Relaxed structures from a DFT study of interstitial Co at the extrinsic stacking fault on (111) in Si (Fd-3m)

They can include metastable forms and reference structures, such as a clean host or a free molecule. Learned potentials proposed many of the starting structures, and made any amorphous part.

A guest at one site (CoSi240, charge +1, net moment 2 μB), relaxed in r2SCAN:
241
Lattice="11.5496 -6.6682 0 0 13.3363 0 0 0 31.4698" pbc="T T T"
Si 9.621 -3.336 2.344
Si 3.846 -0.002 2.345
Si 7.696 -0.002 2.344
Si 11.546 -0.002 2.345
Si 1.921 3.332 2.345
Si 5.771 3.332 2.344
Si 9.621 3.332 2.345
Si 3.846 6.666 2.344
Si 7.696 6.666 2.345
Si 11.545 6.666 2.346
Si 1.921 10 2.344
Si 5.771 10.001 2.345
Si 11.546 -4.447 3.127
Si 5.771 -1.113 3.128
Si 9.621 -1.113 3.127
Si 3.846 2.221 3.127
Si 7.696 2.221 3.127
Si 11.546 2.221 3.127
Si 1.921 5.555 3.128
Si 5.771 5.555 3.127
Si 9.62 5.555 3.128
Si 3.846 8.889 3.127
Si 7.696 8.889 3.127
Si 1.921 12.223 3.127
Si 11.546 -4.447 5.483
Si 5.771 -1.113 5.483
Si 9.62 -1.113 5.483
Si 3.846 2.221 5.483
Si 7.696 2.221 5.483
Si 11.546 2.221 5.483
Si 1.921 5.555 5.483
Si 5.771 5.555 5.483
Si 9.621 5.555 5.484
Si 3.846 8.889 5.482
Si 7.696 8.889 5.483
Si 1.921 12.223 5.483
Si 7.696 -2.225 6.265
Si 11.545 -2.224 6.265
Si 1.921 1.11 6.265
Si 5.771 1.11 6.266
Si 9.621 1.11 6.265
Si 3.846 4.444 6.266
Si 7.696 4.444 6.266
Si 11.546 4.444 6.265
Si 1.921 7.778 6.265
Si 5.771 7.778 6.265
Si 9.621 7.778 6.265
Si 3.846 11.111 6.265
Si 7.696 -2.225 8.621
Si 11.544 -2.224 8.621
Si 1.921 1.109 8.621
Si 5.771 1.109 8.622
Si 9.621 1.11 8.622
Si 3.845 4.444 8.622
Si 7.696 4.444 8.622
Si 11.547 4.444 8.621
Si 1.92 7.778 8.621
Si 5.771 7.778 8.622
Si 9.622 7.778 8.621
Si 3.846 11.11 8.621
Si 9.62 -3.336 9.404
Si 3.846 -0.004 9.401
Si 7.696 -0.003 9.402
Si 11.546 -0.001 9.405
Si 1.919 3.333 9.401
Si 5.771 3.332 9.402
Si 9.622 3.333 9.402
Si 3.846 6.667 9.402
Si 7.697 6.667 9.402
Si 11.546 6.666 9.404
Si 1.921 10 9.404
Si 5.771 10 9.405
Si 9.619 -3.336 11.759
Si 3.845 -0.007 11.755
Si 7.697 -0.005 11.756
Si 11.546 -0.001 11.76
Si 1.916 3.334 11.755
Si 5.771 3.332 11.757
Si 9.625 3.334 11.756
Si 3.844 6.669 11.756
Si 7.7 6.669 11.756
Si 11.546 6.666 11.758
Si 1.92 9.999 11.759
Si 5.771 10 11.76
Si 11.544 -4.448 12.545
Si 5.772 -1.113 12.546
Si 9.622 -1.114 12.547
Si 3.84 2.218 12.53
Si 7.701 2.219 12.534
Si 11.546 2.221 12.549
Si 1.922 5.556 12.546
Si 5.772 5.56 12.534
Si 9.622 5.556 12.547
Si 3.846 8.891 12.547
Si 7.696 8.889 12.549
Si 1.92 12.222 12.545
Si 11.539 -4.448 14.92
Si 5.773 -1.115 14.921
Si 9.624 -1.115 14.922
Si 3.815 2.203 14.901
Si 7.714 2.212 14.907
Si 11.545 2.22 14.925
Si 1.92 5.558 14.921
Si 5.773 5.575 14.907
Si 9.625 5.558 14.922
Si 3.846 8.893 14.922
Si 7.695 8.889 14.925
Si 1.917 12.218 14.919
Si 5.755 3.323 15.609
Si 9.619 -3.336 15.714
Si -0.001 0 15.713
Si 3.843 -0.011 15.704
Si 7.698 -0.004 15.709
Si 11.546 -0.001 15.713
Si 1.911 3.334 15.704
Si 9.622 3.338 15.715
Si 3.845 6.669 15.709
Si 7.702 6.665 15.715
Si 1.92 9.999 15.714
Si 5.771 10 15.713
Si 5.841 3.373 17.92
Si 5.777 -3.323 18.066
Si 9.625 -3.33 18.067
Si 0.001 0.001 18.066
Si 3.833 -0.007 18.054
Si 7.729 0.004 18.062
Si 1.91 3.324 18.055
Si 9.642 3.333 18.069
Si 0.01 6.665 18.066
Si 3.867 6.692 18.062
Si 7.707 6.684 18.069
Si 1.928 10.001 18.067
Si 5.776 1.056 18.844
Si 3.802 4.475 18.844
Si 7.715 4.455 18.848
Si 9.632 -5.55 18.863
Si 7.702 -2.219 18.863
Si 11.547 -2.222 18.862
Si 1.922 1.11 18.862
Si 9.641 1.116 18.864
Si 1.929 7.78 18.863
Si 5.787 7.792 18.864
Si 0.009 11.117 18.863
Si 3.849 11.112 18.862
Co 5.306 3.064 20.05
Si 9.632 -5.55 21.237
Si 7.702 -2.219 21.237
Si 11.547 -2.222 21.238
Si 1.923 1.11 21.237
Si 9.641 1.116 21.236
Si 1.929 7.78 21.237
Si 5.787 7.792 21.236
Si 0.009 11.117 21.237
Si 3.849 11.112 21.238
Si 5.776 1.055 21.255
Si 3.801 4.476 21.255
Si 7.716 4.455 21.253
Si 5.777 -3.323 22.034
Si 9.625 -3.33 22.034
Si 0.001 0.001 22.034
Si 3.833 -0.007 22.046
Si 7.729 0.004 22.038
Si 1.91 3.323 22.046
Si 9.642 3.333 22.031
Si 0.01 6.665 22.034
Si 3.868 6.692 22.038
Si 7.707 6.684 22.031
Si 1.928 10.001 22.034
Si 5.841 3.373 22.18
Si 9.619 -3.336 24.389
Si -0.001 0 24.389
Si 3.843 -0.011 24.399
Si 7.699 -0.004 24.394
Si 11.546 -0.001 24.389
Si 1.911 3.334 24.399
Si 9.623 3.338 24.388
Si 3.846 6.669 24.394
Si 7.702 6.665 24.388
Si 1.92 9.999 24.389
Si 5.772 10 24.389
Si 5.756 3.324 24.495
Si 11.54 -4.449 25.18
Si 5.773 -1.115 25.177
Si 9.624 -1.115 25.177
Si 3.816 2.204 25.199
Si 7.715 2.212 25.193
Si 11.546 2.22 25.174
Si 1.921 5.558 25.177
Si 5.773 5.575 25.193
Si 9.625 5.558 25.176
Si 3.846 8.893 25.177
Si 7.695 8.89 25.174
Si 1.917 12.219 25.18
Si 11.544 -4.447 27.536
Si 5.772 -1.114 27.534
Si 9.622 -1.114 27.534
Si 7.701 2.219 27.548
Si 11.546 2.221 27.532
Si 1.921 5.557 27.534
Si 5.772 5.56 27.547
Si 9.622 5.556 27.533
Si 3.846 8.89 27.534
Si 7.696 8.889 27.532
Si 1.92 12.222 27.536
Si 3.84 2.217 27.551
Si 7.697 -2.225 28.317
Si 11.547 -2.224 28.318
Si 1.915 1.106 28.325
Si 5.772 1.107 28.321
Si 9.626 1.107 28.323
Si 3.845 4.445 28.321
Si 7.699 4.446 28.321
Si 11.545 4.443 28.319
Si 1.921 7.779 28.317
Si 5.771 7.784 28.323
Si 9.62 7.778 28.319
Si 3.847 11.112 28.318
Si 7.696 -2.225 30.674
Si 11.546 -2.224 30.674
Si 1.918 1.108 30.68
Si 5.771 1.109 30.677
Si 9.622 1.109 30.678
Si 3.846 4.444 30.677
Si 7.697 4.444 30.677
Si 11.545 4.443 30.675
Si 1.921 7.778 30.674
Si 5.771 7.78 30.678
Si 9.62 7.778 30.675
Si 3.846 11.112 30.674
Si 9.621 -3.336 31.457
Si 3.846 -0.002 31.458
Si 7.697 -0.003 31.458
Si 11.547 -0.002 31.459
Si 1.921 3.332 31.458
Si 5.771 3.332 31.458
Si 9.621 3.332 31.459
Si 3.846 6.667 31.458
Si 7.696 6.667 31.459
Si 11.544 6.665 31.46
Si 1.921 10.001 31.457
Si 5.771 10.002 31.459

A guest at one site (CoSi240, charge +1, net moment 2 μB), relaxed in r2SCAN:
241
Lattice="11.5496 -6.6682 0 0 13.3363 0 0 0 31.4698" pbc="T T T"
Si 5.774 -3.333 2.349
Si 9.624 -3.333 2.348
Si -0.001 0.001 2.346
Si 3.849 0.002 2.347
Si 7.699 0.001 2.346
Si 1.924 3.335 2.347
Si 5.774 3.335 2.347
Si 9.624 3.335 2.348
Si -0.001 6.67 2.348
Si 3.849 6.669 2.346
Si 7.699 6.669 2.348
Si 1.924 10.004 2.348
Si 7.699 -4.444 3.131
Si 1.925 -1.11 3.13
Si 5.774 -1.11 3.13
Si 9.624 -1.11 3.129
Si 0 2.223 3.13
Si 3.849 2.224 3.13
Si 7.699 2.223 3.13
Si 1.925 5.558 3.129
Si 5.774 5.558 3.129
Si 9.624 5.558 3.129
Si -0.001 8.892 3.131
Si 3.849 8.892 3.129
Si 7.7 -4.445 5.487
Si 1.925 -1.111 5.486
Si 5.775 -1.111 5.486
Si 9.625 -1.111 5.485
Si 0 2.223 5.486
Si 3.85 2.223 5.486
Si 7.7 2.222 5.486
Si 1.925 5.557 5.486
Si 5.775 5.557 5.486
Si 9.625 5.557 5.485
Si 0 8.891 5.487
Si 3.85 8.891 5.485
Si 9.625 -5.557 6.268
Si 3.85 -2.222 6.268
Si 7.7 -2.222 6.268
Si 1.925 1.112 6.269
Si 5.775 1.112 6.269
Si 9.625 1.111 6.268
Si 0 4.446 6.267
Si 3.85 4.446 6.269
Si 7.7 4.445 6.268
Si 1.925 7.78 6.268
Si 5.775 7.779 6.268
Si 0 11.114 6.268
Si 9.626 -5.558 8.624
Si 3.851 -2.223 8.624
Si 7.701 -2.223 8.624
Si 1.926 1.111 8.625
Si 5.776 1.111 8.625
Si 9.626 1.11 8.624
Si 0.001 4.445 8.624
Si 3.851 4.445 8.625
Si 7.701 4.445 8.624
Si 1.926 7.779 8.624
Si 5.775 7.778 8.624
Si 0.001 11.113 8.624
Si 5.776 -3.335 9.405
Si 9.626 -3.335 9.406
Si 0.001 0 9.407
Si 3.851 -0.001 9.406
Si 7.701 -0.001 9.407
Si 1.926 3.334 9.406
Si 5.776 3.334 9.406
Si 9.626 3.333 9.405
Si 0.002 6.667 9.406
Si 3.851 6.667 9.407
Si 7.701 6.667 9.406
Si 1.926 10.002 9.405
Si 5.777 -3.336 11.759
Si 9.627 -3.336 11.76
Si 0.001 -0.001 11.762
Si 3.851 -0.002 11.761
Si 7.702 -0.002 11.761
Si 1.926 3.333 11.761
Si 5.777 3.333 11.761
Si 9.626 3.332 11.76
Si 0.002 6.666 11.76
Si 3.851 6.667 11.762
Si 7.701 6.666 11.76
Si 1.926 10.001 11.759
Si 7.702 -4.447 12.545
Si 1.926 -1.113 12.546
Si 5.777 -1.113 12.546
Si 9.628 -1.114 12.545
Si 0.002 2.222 12.548
Si 3.851 2.221 12.546
Si 7.702 2.221 12.546
Si 1.927 5.555 12.549
Si 5.777 5.555 12.547
Si 9.625 5.555 12.546
Si 0.002 8.889 12.545
Si 3.852 8.89 12.546
Si 7.704 -4.448 14.919
Si 5.779 -1.116 14.92
Si 9.63 -1.115 14.92
Si 0.002 2.222 14.924
Si 3.853 2.22 14.92
Si 7.705 2.221 14.921
Si 1.927 5.554 14.924
Si 5.777 5.556 14.923
Si 9.624 5.553 14.92
Si 0.003 8.888 14.919
Si 3.853 8.893 14.92
Si 1.925 12.222 14.921
Si 5.78 -3.338 15.707
Si 9.626 -3.337 15.709
Si 3.853 -0.003 15.702
Si 7.706 -0.004 15.7
Si 1.929 3.33 15.712
Si 5.778 3.331 15.705
Si 9.63 3.33 15.708
Si 0.003 6.667 15.71
Si 3.851 6.67 15.703
Si 7.702 6.667 15.709
Si 11.548 6.665 15.702
Si 1.926 10 15.708
Si 7.719 -0.012 18.05
Si 5.783 -3.34 18.06
Si 9.624 -3.34 18.062
Si 3.854 -0.006 18.053
Si 1.928 3.331 18.067
Si 5.78 3.331 18.057
Si 9.633 3.328 18.06
Si 0.005 6.67 18.063
Si 3.853 6.681 18.053
Si 7.702 6.67 18.062
Si 11.54 6.658 18.053
Si 1.923 9.998 18.061
Si 1.921 1.095 18.831
Si 5.791 1.098 18.823
Si 0.001 4.443 18.839
Si 7.707 4.443 18.834
Si 3.858 4.456 18.833
Si 3.854 11.106 18.831
Si 7.704 -2.226 18.855
Si 9.629 1.108 18.855
Si 1.928 7.778 18.857
Si 5.778 7.777 18.858
Si 9.626 7.777 18.857
Si 0.003 11.112 18.857
Si 7.7 -2.213 21.231
Si 11.542 -2.225 21.207
Si 1.881 1.027 21.2
Si 5.798 1.081 21.191
Si 9.626 1.109 21.231
Si 7.745 4.442 21.201
Si 3.885 4.545 21.2
Si 1.905 7.794 21.233
Si 5.774 7.771 21.234
Si 9.601 7.788 21.232
Si 0.008 11.128 21.233
Si 3.87 11.063 21.197
Co 3.848 2.225 21.636
Si 5.792 -3.345 22.032
Si 9.621 -3.329 22.033
Si 11.546 -0.007 22.033
Si 9.646 3.328 22.032
Si 7.69 6.656 22.032
Si 1.924 10.014 22.031
Si 3.811 -0.1 22.061
Si 7.703 0.006 22.054
Si 1.895 3.372 22.067
Si 5.82 3.425 22.061
Si 3.828 6.72 22.065
Si 11.504 6.675 22.061
Si 11.546 -6.662 24.411
Si 9.619 -3.327 24.388
Si 3.842 -0.014 24.414
Si 7.692 0.007 24.406
Si 11.542 0.003 24.388
Si 1.911 3.347 24.419
Si 9.627 3.339 24.387
Si 5.782 3.352 24.413
Si 3.845 6.673 24.413
Si 7.699 6.67 24.388
Si 1.924 10.004 24.387
Si 5.773 10.001 24.387
Si 7.697 -4.444 25.174
Si 11.535 -4.44 25.189
Si 5.775 -1.116 25.186
Si 9.621 -1.108 25.18
Si 3.847 2.226 25.171
Si 7.706 2.229 25.184
Si 11.548 2.226 25.174
Si 1.915 5.572 25.193
Si 5.777 5.572 25.194
Si 9.619 5.558 25.182
Si 3.847 8.9 25.183
Si 1.915 12.219 25.192
Si 7.698 -4.444 27.533
Si 11.545 -4.441 27.544
Si 5.773 -1.112 27.541
Si 9.621 -1.108 27.537
Si 3.849 2.224 27.533
Si 7.7 2.228 27.54
Si 11.548 2.225 27.533
Si 1.92 5.562 27.546
Si 5.773 5.564 27.547
Si 9.621 5.559 27.539
Si 3.848 8.896 27.539
Si 1.919 12.225 27.546
Si 9.62 -5.555 28.322
Si 3.847 -2.22 28.325
Si 7.699 -2.222 28.321
Si 11.544 -2.218 28.325
Si 1.922 1.114 28.32
Si 5.774 1.113 28.318
Si 9.624 1.114 28.321
Si 3.847 4.448 28.32
Si 7.698 4.449 28.325
Si 11.544 4.445 28.324
Si 1.923 7.786 28.323
Si 5.773 7.787 28.324
Si 9.622 -5.555 30.678
Si 3.848 -2.221 30.681
Si 7.699 -2.222 30.678
Si 11.547 -2.22 30.681
Si 1.924 1.114 30.677
Si 5.773 1.113 30.676
Si 9.624 1.114 30.677
Si 3.848 4.446 30.677
Si 7.698 4.448 30.681
Si 11.547 4.446 30.679
Si 1.923 7.783 30.679
Si 5.774 7.783 30.68
Si 11.548 -6.666 31.459
Si 5.774 -3.331 31.463
Si 9.623 -3.333 31.462
Si 3.849 0.003 31.46
Si 7.699 0.002 31.459
Si 11.548 0.003 31.462
Si 1.923 3.336 31.461
Si 5.773 3.335 31.461
Si 9.623 3.335 31.463
Si 3.849 6.67 31.459
Si 7.698 6.67 31.462
Si 1.923 10.005 31.463

A guest at one site (CoSi240, charge +1, net moment 2 μB), relaxed in r2SCAN:
241
Lattice="11.5496 -6.6682 0 0 13.3363 0 0 0 31.4698" pbc="T T T"
Si 5.775 -3.334 2.339
Si 9.625 -3.334 2.34
Si 0 0 2.341
Si 3.85 0 2.34
Si 7.7 0 2.341
Si 1.925 3.334 2.339
Si 5.775 3.334 2.34
Si 9.624 3.334 2.339
Si 0 6.668 2.34
Si 3.85 6.668 2.341
Si 7.7 6.668 2.34
Si 1.925 10.003 2.34
Si 7.7 -4.445 3.122
Si 1.926 -1.111 3.124
Si 5.775 -1.111 3.123
Si 9.626 -1.112 3.124
Si 0.001 2.223 3.123
Si 3.85 2.223 3.123
Si 7.7 2.223 3.123
Si 1.925 5.557 3.123
Si 5.775 5.556 3.124
Si 9.625 5.557 3.123
Si 0 8.891 3.122
Si 3.85 8.891 3.123
Si 7.699 -4.445 5.478
Si 1.926 -1.111 5.48
Si 5.775 -1.111 5.48
Si 9.626 -1.112 5.481
Si 0.001 2.223 5.48
Si 3.85 2.223 5.48
Si 7.7 2.222 5.48
Si 1.925 5.556 5.48
Si 5.775 5.556 5.48
Si 9.625 5.557 5.479
Si -0.001 8.891 5.478
Si 3.85 8.891 5.479
Si 9.624 -5.556 6.26
Si 3.851 -2.222 6.263
Si 7.701 -2.223 6.262
Si 1.926 1.112 6.264
Si 5.775 1.112 6.263
Si 9.625 1.111 6.262
Si 0.002 4.444 6.266
Si 3.85 4.445 6.264
Si 7.7 4.445 6.263
Si 1.924 7.78 6.26
Si 5.775 7.779 6.261
Si 0.001 11.114 6.261
Si 9.623 -5.555 8.615
Si 3.852 -2.224 8.62
Si 7.701 -2.223 8.619
Si 1.925 1.111 8.621
Si 5.775 1.111 8.62
Si 9.626 1.111 8.619
Si 0.003 4.444 8.624
Si 3.851 4.446 8.621
Si 7.702 4.445 8.62
Si 1.922 7.78 8.615
Si 5.775 7.779 8.617
Si 0.001 11.114 8.617
Si 11.547 -6.666 9.397
Si 5.777 -3.336 9.401
Si 9.625 -3.334 9.403
Si 3.851 -0.001 9.403
Si 7.7 0 9.401
Si 1.929 3.332 9.409
Si 5.776 3.334 9.403
Si 9.628 3.333 9.401
Si 0 6.668 9.403
Si 3.847 6.67 9.397
Si 7.701 6.669 9.399
Si 1.925 10.002 9.399
Si 11.542 6.671 11.75
Si 9.626 -3.333 11.758
Si 3.853 -0.014 11.76
Si 7.703 -0.002 11.756
Si 1.928 3.332 11.768
Si 5.789 3.339 11.76
Si 9.633 3.334 11.756
Si 0 6.667 11.758
Si 3.843 6.673 11.75
Si 7.702 6.67 11.753
Si 1.925 9.999 11.753
Si 5.779 9.995 11.756
Si 7.704 -4.448 12.548
Si 11.548 -4.446 12.547
Si 5.782 -1.12 12.542
Si 9.625 -1.111 12.548
Si 3.866 2.214 12.535
Si 7.71 2.221 12.542
Si 1.925 5.558 12.547
Si 5.77 5.568 12.532
Si 9.623 5.555 12.546
Si 0.005 8.889 12.548
Si 3.85 8.893 12.546
Si 1.913 12.224 12.532
Si 11.531 -4.439 14.92
Si 5.785 -1.139 14.916
Si 9.616 -1.106 14.924
Si 3.808 2.247 14.901
Si 7.73 2.228 14.916
Si 1.91 5.57 14.92
Si 5.744 5.608 14.901
Si 9.614 5.555 14.92
Si 0.011 8.891 14.923
Si 3.847 8.901 14.92
Si 7.705 8.882 14.923
Si 1.864 12.226 14.901
Si 11.521 -6.652 15.725
Si 9.616 -3.327 15.721
Si 3.819 -0.106 15.703
Si 7.691 0.005 15.722
Si 11.539 0.005 15.721
Si 9.647 3.337 15.717
Si 1.896 3.351 15.717
Si 5.851 3.414 15.705
Si 3.823 6.685 15.725
Si 7.694 6.662 15.72
Si 1.928 10.01 15.72
Si 5.783 9.982 15.717
Co 4.813 1.667 16.897
Si 5.802 -3.351 18.068
Si 9.635 -3.338 18.073
Si 3.774 -0.079 18.089
Si 7.729 -0.016 18.077
Si 1.933 3.329 18.072
Si 9.653 3.319 18.068
Si 5.807 3.44 18.091
Si 0.009 6.662 18.073
Si 3.842 6.688 18.077
Si 7.697 6.661 18.073
Si 11.528 6.666 18.077
Si 1.931 10.009 18.074
Si 7.715 -2.235 18.874
Si 1.895 1.106 18.878
Si 5.818 1.088 18.893
Si 9.644 1.105 18.874
Si 0.009 4.441 18.87
Si 7.761 4.445 18.893
Si 3.84 4.474 18.878
Si 1.92 7.789 18.871
Si 5.778 7.769 18.873
Si 9.614 7.78 18.871
Si 0.011 11.116 18.873
Si 3.881 11.063 18.893
Si 9.62 -5.554 21.245
Si 7.7 -2.224 21.247
Si 9.626 1.112 21.247
Si 0 4.446 21.245
Si 1.921 7.783 21.245
Si 5.775 7.778 21.248
Si 0.002 11.115 21.248
Si 1.915 1.113 21.252
Si 5.759 1.121 21.258
Si 7.712 4.447 21.262
Si 3.843 4.454 21.252
Si 3.855 11.103 21.262
Si 5.781 -3.339 22.043
Si 9.625 -3.332 22.036
Si 3.836 -0.004 22.034
Si 7.697 0.003 22.026
Si 1.922 3.336 22.038
Si 5.772 3.349 22.034
Si 9.633 3.332 22.044
Si -0.001 6.668 22.036
Si 3.846 6.676 22.038
Si 7.7 6.672 22.041
Si 11.542 6.669 22.038
Si 1.923 10.001 22.041
Si 11.547 -6.667 24.392
Si 5.778 -3.336 24.396
Si 9.625 -3.333 24.391
Si 3.849 0.001 24.391
Si 7.696 0.003 24.385
Si 1.924 3.335 24.393
Si 5.774 3.335 24.391
Si 9.628 3.333 24.396
Si 0 6.668 24.391
Si 3.848 6.67 24.393
Si 7.7 6.669 24.395
Si 1.924 10.002 24.395
Si 7.703 -4.445 25.178
Si 1.923 -1.11 25.174
Si 5.774 -1.111 25.172
Si 9.622 -1.109 25.17
Si -0.001 2.224 25.175
Si 3.85 2.224 25.174
Si 7.7 2.224 25.172
Si 1.924 5.558 25.175
Si 5.773 5.559 25.174
Si 9.624 5.557 25.177
Si 0.002 8.889 25.178
Si 3.85 8.892 25.177
Si 7.701 -4.445 27.534
Si 1.925 -1.11 27.531
Si 5.775 -1.11 27.53
Si 9.623 -1.11 27.528
Si 0 2.223 27.531
Si 3.85 2.223 27.531
Si 7.699 2.223 27.53
Si 1.924 5.557 27.531
Si 5.774 5.557 27.53
Si 9.624 5.557 27.532
Si 0.001 8.89 27.534
Si 3.85 8.891 27.532
Si 9.626 -5.557 28.316
Si 3.85 -2.222 28.313
Si 7.7 -2.222 28.314
Si 11.548 -2.221 28.312
Si 1.925 1.112 28.314
Si 5.775 1.112 28.314
Si 9.624 1.112 28.314
Si 3.85 4.446 28.314
Si 7.699 4.446 28.313
Si 1.926 7.779 28.316
Si 5.775 7.78 28.314
Si 0 11.114 28.314
Si 9.625 -5.557 30.672
Si 3.85 -2.222 30.67
Si 7.7 -2.222 30.67
Si 1.925 1.112 30.67
Si 5.775 1.111 30.671
Si 9.624 1.111 30.67
Si -0.001 4.446 30.669
Si 3.85 4.446 30.67
Si 7.699 4.445 30.67
Si 1.925 7.779 30.672
Si 5.775 7.779 30.671
Si 0 11.114 30.671
Si 5.775 -3.333 31.453
Si 9.625 -3.333 31.453
Si 0.001 0 31.454
Si 3.85 0.001 31.453
Si 7.7 0 31.454
Si 1.925 3.335 31.452
Si 5.775 3.334 31.453
Si 9.625 3.334 31.453
Si 0 6.668 31.453
Si 3.85 6.668 31.454
Si 7.7 6.668 31.453
Si 1.925 10.003 31.453
